Relaxed point defects in OsPAs (Pmn21)

Each is one defect in a periodic cell, named by the atoms that it adds and removes. Nearby atoms may have rearranged, and its site needn't be the most stable one. Unless it was free, the lattice is the bulk crystal's, which may come from another functional.

One interstitial Os atom (As16Os17P16, charge -4), loosely relaxed in r2SCAN:
49
Lattice="5.9774 -5.27 -6.0548 5.9774 5.27 -6.0548 5.9774 -5.27 6.0548" pbc="T T T"
P 11.942 -0.361 -9.926
Os 10.338 1.194 -9.107
As 11.919 -2.149 -8.37
As 8.963 -2.142 -8.321
P 7.44 0.282 -6.869
P 10.537 0.451 -6.935
Os 11.995 -1.218 -6.088
Os 9.19 -1.146 -6.102
As 7.484 -3.122 -5.507
As 7.421 2.126 -5.353
As 10.477 -3.08 -5.296
As 13.425 -3.123 -5.325
P 9.109 0.103 -4.028
P 11.975 -5.671 -3.873
P 14.918 -5.689 -3.867
Os 7.642 -1.481 -3.866
P 12.005 -0.452 -3.882
P 8.992 -5.769 -3.848
P 5.648 -0.446 -3.849
Os 7.597 -4.159 -3.056
Os 7.26 1.258 -3.072
Os 10.479 -4.085 -3.029
Os 13.437 -4.071 -3.037
Os 4.393 1.29 -3.026
As 8.965 -7.597 -2.324
As 11.995 -7.394 -2.279
As 2.982 -2.204 -2.299
As 5.875 -2.167 -2.281
As 11.957 -2.203 -2.301
As 8.954 -2.314 -2.134
P 7.506 -4.902 -0.875
P 1.517 0.289 -0.931
P 7.442 0.42 -0.891
P 10.491 0.406 -0.872
P 10.416 -4.873 -0.837
P 4.463 0.434 -0.806
Os 8.932 -6.539 -0.017
Os 11.734 -6.527 0.006
Os 3.006 -1.279 -0.012
Os 5.984 -1.203 0.002
Os 8.96 -1.233 0
Os 11.94 -1.234 -0.029
As 10.396 -8.433 0.729
As 4.583 -3.076 0.721
As 7.488 -3.089 0.728
As 10.437 -3.081 0.744
P 8.938 -5.699 2.158
Os 7.516 -4.088 2.991
Os 4.757 -4.003 3.026

One interstitial Os atom (As16Os17P16, charge +3, atomic moments summing to 0.9 μB), loosely relaxed in r2SCAN:
49
Lattice="5.9774 -5.27 -6.0548 5.9774 5.27 -6.0548 5.9774 -5.27 6.0548" pbc="T T T"
P 11.929 -0.441 -9.924
Os 10.455 1.212 -9.091
As 8.941 -2.16 -8.384
As 11.948 -2.175 -8.347
P 7.47 0.431 -6.942
P 10.486 0.395 -6.915
Os 8.965 -1.221 -6.099
Os 11.947 -1.248 -6.072
As 7.47 -3.205 -5.51
As 10.476 -3.117 -5.325
As 13.449 -3.11 -5.325
As 7.473 2.184 -5.346
P 5.81 -0.115 -4.098
P 9.132 -0.116 -4.097
P 8.989 -5.709 -3.87
P 11.971 -5.664 -3.866
P 14.924 -5.664 -3.865
P 11.971 -0.438 -3.88
Os 7.47 -1.523 -3.777
Os 7.468 -4.133 -3.035
Os 10.461 -4.056 -3.037
Os 13.446 -4.027 -3.039
Os 4.444 1.245 -3.033
Os 7.471 1.249 -3.038
Os 10.496 1.245 -3.032
As 8.969 -7.444 -2.293
As 11.976 -7.43 -2.33
As 2.994 -2.179 -2.299
As 11.946 -2.179 -2.298
As 5.944 -2.321 -2.108
As 8.995 -2.32 -2.108
P 10.432 -4.874 -0.86
P 1.494 0.27 -0.945
P 7.47 -4.907 -0.838
P 4.478 0.406 -0.829
P 7.473 0.404 -0.822
P 10.466 0.405 -0.829
Os 8.973 -6.517 -0.018
Os 11.954 -6.489 -0.045
Os 3.001 -1.248 -0.017
Os 5.977 -1.232 0.026
Os 8.969 -1.233 0.026
Os 11.946 -1.248 -0.017
As 10.444 -8.387 0.73
As 4.51 -3.091 0.719
As 7.472 -3.123 0.739
As 10.435 -3.091 0.719
P 8.948 -5.708 2.175
Os 7.47 -4.084 2.997

One interstitial Os atom (As16Os17P16, charge +1, atomic moments summing to 0.9 μB), loosely relaxed in r2SCAN:
49
Lattice="5.9774 -5.27 -6.0548 5.9774 5.27 -6.0548 5.9774 -5.27 6.0548" pbc="T T T"
P 11.931 -0.426 -9.961
Os 10.453 1.218 -9.117
As 11.952 -2.161 -8.379
As 8.95 -2.149 -8.392
P 7.47 0.391 -6.944
P 10.509 0.418 -6.946
Os 9.077 -1.203 -6.136
Os 11.962 -1.237 -6.097
As 7.471 -3.162 -5.5
As 7.47 2.179 -5.386
As 10.484 -3.113 -5.345
As 13.449 -3.105 -5.342
P 5.793 -0.12 -4.129
P 9.151 -0.121 -4.128
P 8.986 -5.695 -3.907
P 11.968 -5.659 -3.892
P 14.928 -5.659 -3.892
P 11.976 -0.427 -3.905
Os 7.471 -1.474 -3.84
Os 10.463 -4.05 -3.062
Os 13.447 -4.03 -3.059
Os 4.444 1.257 -3.06
Os 7.472 1.281 -3.075
Os 10.497 1.258 -3.06
Os 7.468 -4.147 -3.049
As 8.966 -7.43 -2.325
As 11.967 -7.419 -2.337
As 3 -2.176 -2.328
As 11.94 -2.176 -2.328
As 5.991 -2.315 -2.153
As 8.946 -2.315 -2.152
P 1.491 0.298 -0.958
P 7.47 -4.896 -0.855
P 10.408 -4.851 -0.891
P 4.486 0.414 -0.854
P 7.469 0.413 -0.86
P 10.451 0.414 -0.854
Os 11.842 -6.473 -0.081
Os 8.958 -6.506 -0.043
Os 3.002 -1.236 -0.048
Os 5.985 -1.23 -0.005
Os 8.953 -1.231 -0.005
Os 11.937 -1.237 -0.048
As 10.436 -8.383 0.71
As 4.515 -3.079 0.691
As 7.469 -3.107 0.732
As 10.425 -3.078 0.691
P 8.944 -5.696 2.15
Os 7.47 -4.074 2.975

One interstitial Os atom (As16Os17P16, charge -1, atomic moments summing to 0.8 μB), loosely relaxed in r2SCAN:
49
Lattice="5.9774 -5.27 -6.0548 5.9774 5.27 -6.0548 5.9774 -5.27 6.0548" pbc="T T T"
P 11.94 -0.425 -9.962
Os 10.457 1.217 -9.114
As 11.959 -2.169 -8.379
As 8.965 -2.138 -8.367
P 7.481 0.292 -6.908
P 10.517 0.43 -6.932
Os 9.188 -1.223 -6.1
Os 11.986 -1.226 -6.096
As 7.47 -3.096 -5.556
As 7.476 2.145 -5.388
As 10.52 -3.13 -5.341
As 13.449 -3.11 -5.333
P 5.738 -0.115 -4.152
P 9.228 -0.283 -4.002
P 8.977 -5.663 -3.902
P 11.969 -5.671 -3.889
P 14.936 -5.659 -3.892
Os 7.385 -1.462 -3.895
P 11.997 -0.417 -3.906
Os 7.426 -4.134 -3.056
Os 10.513 -4.056 -3.07
Os 13.449 -4.057 -3.056
Os 4.428 1.268 -3.058
Os 7.449 1.278 -3.076
As 8.951 -7.447 -2.338
As 11.948 -7.411 -2.323
As 2.995 -2.186 -2.324
As 11.962 -2.184 -2.325
As 6 -2.307 -2.155
As 9.015 -2.224 -2.239
P 7.464 -4.88 -0.878
P 10.377 -4.83 -0.905
P 1.491 0.312 -0.948
P 4.489 0.411 -0.856
P 7.461 0.413 -0.865
P 10.458 0.428 -0.842
Os 11.715 -6.47 -0.092
Os 11.943 -1.242 -0.05
Os 8.924 -6.498 -0.048
Os 3 -1.235 -0.048
Os 5.986 -1.234 -0.006
Os 8.953 -1.214 -0.018
As 10.414 -8.381 0.72
As 4.508 -3.082 0.71
As 7.475 -3.093 0.719
As 10.411 -3.066 0.685
P 8.928 -5.693 2.148
Os 7.475 -4.061 2.978
Os 4.543 -3.998 3.005

One interstitial Os atom (As16Os17P16, charge -3, atomic moments summing to 0.9 μB), loosely relaxed in r2SCAN:
49
Lattice="5.9774 -5.27 -6.0548 5.9774 5.27 -6.0548 5.9774 -5.27 6.0548" pbc="T T T"
P 11.943 -0.362 -9.923
Os 10.338 1.191 -9.106
As 11.945 -2.166 -8.377
As 8.965 -2.149 -8.331
P 7.443 0.277 -6.873
P 10.539 0.444 -6.941
Os 9.202 -1.172 -6.116
Os 11.999 -1.223 -6.087
As 7.474 -3.123 -5.506
As 7.441 2.129 -5.355
As 10.491 -3.094 -5.301
As 13.433 -3.118 -5.314
P 9.166 -0.003 -4.102
P 8.991 -5.74 -3.865
P 11.968 -5.67 -3.87
P 14.915 -5.694 -3.863
Os 7.629 -1.476 -3.866
P 5.65 -0.439 -3.854
P 11.996 -0.443 -3.882
Os 7.587 -4.149 -3.056
Os 7.381 1.262 -3.054
Os 10.476 -4.076 -3.03
Os 13.437 -4.072 -3.034
Os 4.407 1.285 -3.027
As 8.959 -7.515 -2.307
As 11.975 -7.404 -2.278
As 2.978 -2.201 -2.3
As 5.871 -2.167 -2.275
As 11.953 -2.2 -2.297
As 8.948 -2.315 -2.127
P 7.497 -4.892 -0.873
P 1.506 0.298 -0.928
P 7.46 0.411 -0.859
P 10.47 0.398 -0.854
P 10.419 -4.865 -0.837
P 4.471 0.433 -0.811
Os 8.932 -6.52 -0.018
Os 11.733 -6.526 0.006
Os 3.001 -1.266 -0.019
Os 5.985 -1.204 0.005
Os 8.955 -1.242 0.011
Os 11.942 -1.234 -0.025
As 10.389 -8.429 0.733
As 4.562 -3.072 0.71
As 7.475 -3.095 0.731
As 10.445 -3.088 0.746
P 8.927 -5.693 2.168
Os 7.488 -4.076 2.996
Os 4.662 -4.005 3.019

One interstitial As atom (As17Os16P16, charge +1), loosely relaxed in r2SCAN:
49
Lattice="5.9774 -5.27 -6.0548 5.9774 5.27 -6.0548 5.9774 -5.27 6.0548" pbc="T T T"
P 11.818 -0.482 -9.811
Os 10.483 1.202 -9.088
As 8.918 -2.194 -8.322
As 11.941 -2.222 -8.301
P 10.48 0.429 -6.896
P 7.471 0.475 -6.879
Os 8.991 -1.18 -6.061
Os 11.945 -1.238 -6.07
As 7.472 -4.862 -5.578
As 10.465 -3.099 -5.328
As 13.45 -3.093 -5.307
As 7.471 2.266 -5.334
As 7.47 -2.648 -4.989
P 11.993 -5.673 -3.851
P 5.969 -0.363 -3.853
P 8.975 -0.363 -3.851
P 11.912 -0.385 -3.941
P 9.099 -5.752 -3.754
P 14.907 -5.674 -3.849
Os 7.471 -4.079 -2.991
Os 10.438 -4.071 -3.035
Os 13.45 -4.015 -3.018
Os 4.469 1.241 -3.033
Os 10.473 1.242 -3.032
Os 7.471 1.259 -3.033
As 12.001 -7.463 -2.269
As 3.024 -2.175 -2.33
As 5.969 -2.165 -2.269
As 8.972 -2.166 -2.267
As 11.917 -2.176 -2.33
As 8.976 -7.493 -2.246
P 7.47 -4.894 -0.823
P 10.438 -4.84 -0.843
P 4.542 0.446 -0.847
P 7.47 0.438 -0.847
P 10.397 0.446 -0.846
Os 8.975 -6.506 -0.015
Os 11.929 -6.452 -0.008
Os 3.209 -1.228 0.027
Os 6.017 -1.199 -0.017
Os 8.923 -1.2 -0.014
Os 11.732 -1.229 0.028
As 10.455 -8.368 0.727
As 4.539 -3.109 0.734
As 7.47 -3.083 0.7
As 10.402 -3.108 0.732
P 9.009 -5.656 2.114
Os 7.472 -4.075 2.933
P 7.468 -5.771 4.498

One interstitial As atom (As17Os16P16, charge +3), loosely relaxed in r2SCAN:
49
Lattice="5.9774 -5.27 -6.0548 5.9774 5.27 -6.0548 5.9774 -5.27 6.0548" pbc="T T T"
P 11.994 -0.428 -9.985
Os 10.491 1.191 -9.155
As 8.975 -2.16 -8.391
As 11.993 -2.163 -8.386
P 7.477 0.399 -6.98
P 10.484 0.396 -6.98
P 10.479 -4.554 -6.54
Os 8.977 -1.212 -6.121
Os 11.997 -1.209 -6.115
As 7.501 -3.129 -5.414
As 13.48 -3.111 -5.4
As 7.509 2.188 -5.396
As 10.49 -2.816 -5.124
As 6.127 -0.403 -4.024
P 9.032 -5.701 -3.895
P 11.962 -5.688 -3.905
P 14.964 -5.694 -3.93
P 9.005 -0.396 -3.918
P 11.982 -0.402 -3.92
Os 7.559 -4.125 -3.127
Os 13.427 -4.112 -3.129
Os 10.493 -4.021 -3.057
Os 10.493 1.216 -3.113
Os 7.536 1.283 -3.084
Os 4.488 1.238 -3.041
As 11.965 -7.459 -2.384
As 2.911 -2.271 -2.444
As 6.115 -2.32 -2.379
As 9.028 -7.448 -2.349
As 8.996 -2.167 -2.334
As 11.984 -2.163 -2.331
P 4.51 -0.766 -1.951
P 7.521 -4.873 -0.919
P 10.494 -4.876 -0.889
P 1.483 0.414 -0.922
P 7.55 0.434 -0.91
P 10.49 0.403 -0.906
Os 8.998 -6.498 -0.083
Os 11.984 -6.536 -0.142
Os 3.059 -1.174 -0.082
Os 5.969 -1.167 -0.083
Os 8.992 -1.233 -0.068
Os 11.988 -1.232 -0.068
As 10.488 -8.394 0.667
As 4.513 -3.124 0.665
As 7.501 -3.089 0.651
As 10.492 -3.094 0.676
P 8.898 -5.626 2.022
Os 7.495 -4.037 2.944

One interstitial As atom (As17Os16P16, charge +5), loosely relaxed in r2SCAN:
49
Lattice="5.9774 -5.27 -6.0548 5.9774 5.27 -6.0548 5.9774 -5.27 6.0548" pbc="T T T"
P 11.96 -0.406 -10.024
Os 10.45 1.192 -9.171
As 8.94 -2.161 -8.407
As 11.963 -2.088 -8.427
P 7.471 0.384 -6.986
P 10.453 0.387 -6.976
Os 8.956 -1.229 -6.138
Os 11.964 -1.245 -6.138
As 7.479 -3.138 -5.417
As 7.46 2.143 -5.404
As 10.452 -2.992 -5.281
As 13.475 -2.988 -5.278
As 5.984 -0.508 -4.102
P 8.977 -5.709 -3.917
P 11.96 -5.657 -3.914
P 14.944 -5.71 -3.917
P 8.998 -0.424 -3.942
P 11.964 -0.425 -3.939
Os 7.49 -4.077 -3.116
Os 10.461 -4.04 -3.097
Os 13.457 -4.04 -3.096
Os 4.481 1.241 -3.061
Os 7.495 1.242 -3.059
Os 10.466 1.204 -3.125
As 11.964 -7.471 -2.438
As 9.01 -7.429 -2.352
As 2.993 -2.184 -2.355
As 8.971 -2.184 -2.356
As 11.959 -2.177 -2.354
As 5.982 -2.37 -2.326
P 5.99 0.102 -1.855
P 7.496 -4.883 -0.922
P 10.477 -4.885 -0.932
P 1.446 0.388 -0.942
P 10.52 0.387 -0.942
P 4.155 0.545 -0.698
P 7.816 0.546 -0.69
Os 11.964 -6.57 -0.206
Os 8.993 -6.498 -0.082
Os 2.986 -1.266 -0.06
Os 8.981 -1.269 -0.06
Os 5.984 -1.206 -0.076
Os 11.961 -1.242 -0.077
As 10.47 -8.408 0.638
As 4.47 -3.13 0.655
As 7.497 -3.131 0.655
As 10.485 -3.126 0.65
P 8.954 -5.695 2.114
Os 7.486 -4.067 2.93

One interstitial As atom (As17Os16P16, charge -1), loosely relaxed in r2SCAN:
49
Lattice="5.9774 -5.27 -6.0548 5.9774 5.27 -6.0548 5.9774 -5.27 6.0548" pbc="T T T"
P 11.827 -0.479 -9.812
Os 10.491 1.205 -9.091
As 8.958 -2.185 -8.292
As 11.962 -2.234 -8.303
P 10.534 0.461 -6.904
P 7.472 0.296 -6.822
Os 9.227 -1.192 -6.053
Os 12.001 -1.22 -6.073
As 7.472 -4.794 -5.541
As 7.47 2.225 -5.354
As 10.514 -3.112 -5.32
As 13.45 -3.103 -5.289
As 7.472 -2.513 -5.132
P 5.922 -0.38 -3.875
P 9.02 -0.381 -3.874
P 11.932 -0.371 -3.938
P 9.09 -5.748 -3.755
P 11.983 -5.679 -3.842
P 14.917 -5.681 -3.842
Os 7.471 1.229 -3.052
Os 10.432 -4.069 -3.038
Os 13.452 -4.056 -2.999
Os 7.471 -4.047 -3.033
Os 4.468 1.243 -3.03
Os 10.472 1.242 -3.027
As 3.001 -2.188 -2.324
As 5.969 -2.161 -2.288
As 8.973 -2.164 -2.288
As 11.939 -2.189 -2.325
As 8.955 -7.505 -2.247
As 11.96 -7.455 -2.238
P 10.386 -4.81 -0.851
P 7.468 0.422 -0.85
P 7.472 -4.866 -0.848
P 4.55 0.448 -0.837
P 10.387 0.447 -0.835
Os 8.92 -6.492 -0.017
Os 11.696 -6.463 0.002
Os 3.203 -1.225 0.035
Os 6.017 -1.206 -0.017
Os 8.919 -1.208 -0.017
Os 11.738 -1.226 0.034
As 10.408 -8.381 0.735
As 4.544 -3.103 0.735
As 7.47 -3.07 0.713
As 10.396 -3.102 0.732
P 8.987 -5.643 2.118
Os 7.471 -4.056 2.964
P 7.468 -5.765 4.522

One interstitial As atom (As17Os16P16, charge -3), loosely relaxed in r2SCAN:
49
Lattice="5.9774 -5.27 -6.0548 5.9774 5.27 -6.0548 5.9774 -5.27 6.0548" pbc="T T T"
P 11.826 -0.525 -9.772
Os 10.499 1.205 -9.094
As 11.954 -2.378 -8.339
As 8.933 -2.158 -8.301
P 10.545 0.45 -6.912
P 7.479 0.301 -6.814
Os 12.001 -1.251 -6.077
Os 9.23 -1.191 -6.059
As 7.445 -4.793 -5.519
As 10.503 -3.116 -5.332
As 13.46 -3.11 -5.302
As 7.503 2.218 -5.333
As 7.459 -2.477 -5.114
P 11.934 -0.388 -3.957
P 9.07 -0.412 -3.873
P 9.104 -5.743 -3.764
P 11.981 -5.669 -3.85
P 14.918 -5.673 -3.846
P 5.933 -0.209 -3.821
Os 7.697 1.235 -3.051
Os 10.435 -4.063 -3.041
Os 13.453 -4.053 -3.001
Os 7.469 -4.043 -3.03
Os 4.232 1.23 -3.026
Os 10.508 1.233 -3.027
As 8.995 -7.478 -2.25
As 2.998 -2.199 -2.32
As 8.983 -2.174 -2.282
As 11.945 -2.194 -2.314
As 5.965 -2.114 -2.316
As 11.967 -7.447 -2.229
P 7.456 -4.882 -0.855
P 7.512 0.433 -0.877
P 4.502 0.456 -0.86
P 10.375 -4.801 -0.847
P 10.412 0.437 -0.834
Os 8.919 -6.495 -0.023
Os 11.698 -6.428 0.012
Os 3.199 -1.226 0.036
Os 6.02 -1.183 -0.041
Os 8.928 -1.21 -0.012
Os 11.737 -1.253 0.055
As 10.428 -8.365 0.732
As 4.559 -3.097 0.732
As 7.447 -3.065 0.707
As 10.349 -3.114 0.761
P 8.937 -5.686 2.113
Os 7.422 -4.074 2.95
P 7.454 -5.766 4.533

One interstitial As atom (As17Os16P16, charge +2, atomic moments summing to 0.8 μB), loosely relaxed in r2SCAN:
49
Lattice="5.9774 -5.27 -6.0548 5.9774 5.27 -6.0548 5.9774 -5.27 6.0548" pbc="T T T"
P 11.785 -0.501 -9.804
Os 10.474 1.217 -9.087
As 8.925 -2.189 -8.336
As 11.94 -2.234 -8.295
P 10.479 0.433 -6.896
P 7.47 0.477 -6.885
Os 8.991 -1.181 -6.071
Os 11.945 -1.234 -6.074
As 7.47 -4.887 -5.464
As 10.468 -3.097 -5.333
As 13.448 -3.091 -5.313
As 7.471 2.259 -5.341
As 7.47 -2.64 -5.009
P 12.003 -5.671 -3.861
P 14.897 -5.672 -3.86
P 5.962 -0.36 -3.862
P 8.981 -0.361 -3.861
P 11.904 -0.396 -3.937
P 9.135 -5.77 -3.75
Os 7.47 -4.074 -3.015
Os 10.446 -4.054 -3.033
Os 13.449 -4.007 -3.025
Os 4.467 1.239 -3.033
Os 10.474 1.238 -3.033
Os 7.471 1.254 -3.035
As 11.994 -7.459 -2.281
As 3.048 -2.18 -2.336
As 5.973 -2.162 -2.27
As 8.968 -2.164 -2.269
As 11.894 -2.18 -2.336
As 8.979 -7.504 -2.241
P 1.493 -0.425 -1.502
P 7.47 -4.891 -0.823
P 10.437 -4.836 -0.842
P 4.543 0.448 -0.847
P 7.471 0.435 -0.85
P 10.397 0.447 -0.846
Os 8.973 -6.504 -0.019
Os 11.927 -6.452 -0.016
Os 3.207 -1.232 0.014
Os 6.017 -1.199 -0.015
Os 8.925 -1.202 -0.014
Os 11.735 -1.233 0.014
As 10.452 -8.366 0.722
As 4.539 -3.111 0.734
As 7.47 -3.087 0.703
As 10.403 -3.112 0.733
P 9.016 -5.665 2.117
Os 7.47 -4.096 2.947

One interstitial As atom (As17Os16P16, charge +4, atomic moments summing to 0.9 μB), loosely relaxed in r2SCAN:
49
Lattice="5.9774 -5.27 -6.0548 5.9774 5.27 -6.0548 5.9774 -5.27 6.0548" pbc="T T T"
P 11.965 -0.42 -10.011
Os 10.46 1.197 -9.17
As 8.923 -2.153 -8.406
As 11.961 -2.14 -8.441
P 7.478 0.389 -6.984
P 10.461 0.383 -6.975
Os 11.961 -1.263 -6.139
Os 8.958 -1.23 -6.134
As 7.472 -3.129 -5.414
As 7.478 2.134 -5.386
As 10.445 -3.007 -5.29
As 13.479 -3.006 -5.289
As 5.985 -0.419 -4.11
P 8.982 -5.709 -3.916
P 11.965 -5.652 -3.929
P 14.949 -5.709 -3.916
P 9.022 -0.441 -3.933
P 11.962 -0.438 -3.942
Os 7.492 -4.073 -3.115
Os 10.467 -4.043 -3.099
Os 13.464 -4.042 -3.098
Os 10.49 1.2 -3.122
Os 4.357 1.228 -3.045
Os 7.611 1.229 -3.045
As 11.961 -7.461 -2.435
As 9.022 -7.422 -2.351
As 5.987 -2.338 -2.347
As 2.991 -2.192 -2.348
As 8.982 -2.193 -2.348
As 11.964 -2.187 -2.35
P 5.984 0.169 -1.892
P 7.484 -4.888 -0.92
P 10.467 -4.881 -0.93
P 1.436 0.382 -0.936
P 10.53 0.382 -0.936
P 4.127 0.539 -0.715
P 7.839 0.539 -0.714
Os 11.962 -6.55 -0.2
Os 8.987 -6.5 -0.078
Os 2.982 -1.275 -0.053
Os 8.984 -1.276 -0.054
Os 11.961 -1.255 -0.066
Os 5.984 -1.18 -0.105
As 10.474 -8.399 0.641
As 4.488 -3.122 0.654
As 7.481 -3.123 0.653
As 10.467 -3.135 0.669
P 8.925 -5.712 2.122
Os 7.454 -4.071 2.933

One interstitial As atom (As17Os16P16, charge -4, atomic moments summing to 0.8 μB), loosely relaxed in r2SCAN:
49
Lattice="5.9774 -5.27 -6.0548 5.9774 5.27 -6.0548 5.9774 -5.27 6.0548" pbc="T T T"
P 11.837 -0.527 -9.77
Os 10.505 1.2 -9.098
As 11.95 -2.382 -8.335
As 8.936 -2.159 -8.297
P 10.548 0.449 -6.915
P 7.484 0.306 -6.82
Os 12.002 -1.254 -6.076
Os 9.229 -1.188 -6.057
As 7.441 -4.797 -5.541
As 10.493 -3.116 -5.327
As 13.466 -3.111 -5.298
As 7.502 2.227 -5.335
As 7.461 -2.476 -5.103
P 11.925 -0.394 -3.95
P 9.075 -0.409 -3.872
P 9.088 -5.752 -3.76
P 14.925 -5.68 -3.839
P 11.978 -5.643 -3.841
P 5.927 -0.208 -3.821
Os 7.474 -4.055 -3.026
Os 10.392 -4.062 -3.042
Os 13.487 -4.061 -3.01
Os 4.23 1.239 -3.028
Os 7.697 1.231 -3.049
Os 10.511 1.241 -3.029
As 3.032 -2.198 -2.317
As 8.989 -2.167 -2.282
As 11.928 -2.209 -2.318
As 5.949 -2.106 -2.317
As 9 -7.483 -2.247
As 11.964 -7.44 -2.235
P 7.456 -4.883 -0.857
P 10.369 -4.801 -0.853
P 7.513 0.429 -0.875
P 4.498 0.463 -0.861
P 10.413 0.439 -0.836
Os 8.92 -6.497 -0.021
Os 11.7 -6.424 0.007
Os 3.203 -1.227 0.033
Os 6.011 -1.173 -0.035
Os 8.935 -1.209 -0.01
Os 11.729 -1.256 0.053
As 10.435 -8.365 0.734
As 4.561 -3.094 0.732
As 7.444 -3.058 0.707
As 10.345 -3.115 0.757
P 8.948 -5.687 2.118
Os 7.42 -4.08 2.947
P 7.449 -5.784 4.529

One interstitial P atom (As16Os16P17, charge +1), loosely relaxed in r2SCAN:
49
Lattice="5.9774 -5.27 -6.0548 5.9774 5.27 -6.0548 5.9774 -5.27 6.0548" pbc="T T T"
P 11.638 -0.539 -9.782
Os 10.423 1.24 -9.094
As 8.955 -2.18 -8.361
As 11.931 -2.251 -8.282
P 7.487 0.437 -6.906
P 10.443 0.426 -6.89
Os 8.979 -1.237 -6.07
Os 11.953 -1.223 -6.075
As 7.488 2.23 -5.383
As 10.522 -3.096 -5.307
As 13.472 -3.072 -5.326
As 7.441 -2.882 -5.226
P 7.474 -5.273 -5.069
P 12.038 -5.693 -3.896
P 14.878 -5.673 -3.901
P 5.971 -0.378 -3.895
P 8.969 -0.422 -3.85
P 11.93 -0.39 -3.908
P 9.19 -5.634 -3.689
Os 7.248 -4.073 -3.097
Os 4.477 1.234 -3.052
Os 10.455 1.245 -3.053
Os 7.473 1.263 -3.057
Os 10.695 -4.015 -3.036
Os 13.486 -4.013 -3.034
As 8.974 -7.479 -2.266
As 11.97 -7.443 -2.318
As 8.96 -2.288 -2.331
As 3.021 -2.15 -2.317
As 5.962 -2.146 -2.318
As 11.94 -2.121 -2.315
P 1.495 0.097 -1.136
P 7.434 -4.863 -0.858
P 10.501 -4.819 -0.866
P 7.488 0.425 -0.868
P 10.373 0.443 -0.861
P 4.564 0.457 -0.856
Os 8.97 -6.466 -0.05
Os 11.943 -6.488 -0.034
Os 3.199 -1.195 -0.009
Os 6.025 -1.206 -0.039
Os 8.927 -1.232 -0.026
Os 11.752 -1.206 0.015
As 10.421 -8.352 0.717
As 4.517 -3.1 0.722
As 7.464 -3.096 0.687
As 10.421 -3.118 0.716
P 8.989 -5.659 2.138
Os 7.471 -4.058 2.972

One interstitial P atom (As16Os16P17, charge +3), loosely relaxed in r2SCAN:
49
Lattice="5.9774 -5.27 -6.0548 5.9774 5.27 -6.0548 5.9774 -5.27 6.0548" pbc="T T T"
P 11.952 -0.704 -9.549
Os 10.499 1.177 -9.141
As 8.965 -2.149 -8.408
As 11.954 -2.444 -8.129
P 7.477 0.43 -6.932
P 10.482 0.438 -6.9
Os 11.951 -1.233 -6.061
Os 9.018 -1.144 -6.132
As 7.585 -2.994 -5.451
As 10.464 -3.099 -5.334
As 13.442 -3.099 -5.334
As 7.48 2.169 -5.337
P 5.98 -4.49 -4.963
P 9.009 -5.684 -3.919
P 11.956 -5.672 -3.904
P 14.902 -5.684 -3.919
P 5.977 -0.398 -3.929
P 8.984 -0.397 -3.923
P 11.955 -0.389 -3.889
Os 7.433 -4.093 -3.088
Os 10.458 -4.031 -3.069
Os 13.453 -4.03 -3.069
Os 4.469 1.213 -3.064
Os 7.483 1.213 -3.063
Os 10.457 1.233 -3.083
As 8.964 -7.42 -2.354
As 11.955 -7.422 -2.328
As 2.994 -2.179 -2.348
As 8.959 -2.179 -2.349
As 11.954 -2.169 -2.334
As 5.977 -2.146 -2.335
P 1.593 0.366 -0.978
P 10.355 0.368 -0.977
P 10.448 -4.841 -0.878
P 4.487 0.403 -0.866
P 7.463 0.404 -0.865
P 7.445 -4.833 -0.845
Os 11.953 -6.459 -0.052
Os 8.908 -6.418 -0.077
Os 2.99 -1.232 -0.053
Os 5.975 -1.218 -0.055
Os 8.962 -1.234 -0.054
Os 11.953 -1.208 -0.01
As 10.346 -8.268 0.602
As 4.5 -3.079 0.699
As 7.452 -3.08 0.699
As 10.449 -3.101 0.716
P 8.949 -5.668 2.131
Os 7.475 -4.037 2.972

One interstitial P atom (As16Os16P17, charge -1), loosely relaxed in r2SCAN:
49
Lattice="5.9774 -5.27 -6.0548 5.9774 5.27 -6.0548 5.9774 -5.27 6.0548" pbc="T T T"
P 11.944 -0.222 -9.899
Os 10.208 1.222 -9.1
As 8.874 -2.14 -8.389
As 11.961 -2.072 -8.389
P 10.372 0.34 -6.908
P 7.377 0.447 -6.917
Os 8.769 -1.203 -6.108
Os 12.022 -1.172 -6.116
As 8.194 -3.58 -5.557
As 10.575 -3.158 -5.329
As 13.431 -3.084 -5.341
As 7.437 2.193 -5.316
P 7.294 -1.973 -4.337
P 9.05 -5.758 -3.861
P 11.963 -5.72 -3.875
P 14.855 -5.687 -3.9
P 11.907 -0.388 -3.918
P 8.899 -0.388 -3.843
P 5.862 -0.337 -3.795
Os 7.713 -3.993 -3.123
Os 13.377 -4.035 -3.06
Os 10.504 -4.075 -3.018
Os 4.423 1.316 -3.01
Os 7.431 1.259 -3.037
Os 10.459 1.267 -3.031
As 8.932 -7.45 -2.277
As 11.927 -7.465 -2.279
As 2.933 -2.165 -2.33
As 11.948 -2.155 -2.309
As 5.864 -2.373 -2.229
As 9.095 -2.168 -2.24
P 1.46 0.211 -1.041
P 7.485 -4.827 -0.883
P 4.523 0.361 -0.866
P 7.44 0.41 -0.851
P 10.428 -4.84 -0.818
P 10.427 0.446 -0.831
Os 8.926 -6.467 -0.028
Os 11.872 -6.466 0.001
Os 3.005 -1.284 -0.045
Os 5.977 -1.293 -0.021
Os 8.955 -1.217 -0.021
Os 11.936 -1.172 -0.023
As 10.433 -8.364 0.745
As 4.457 -3.138 0.728
As 7.481 -3.103 0.699
As 10.443 -3.049 0.75
P 8.957 -5.66 2.162
Os 7.447 -4.071 2.973
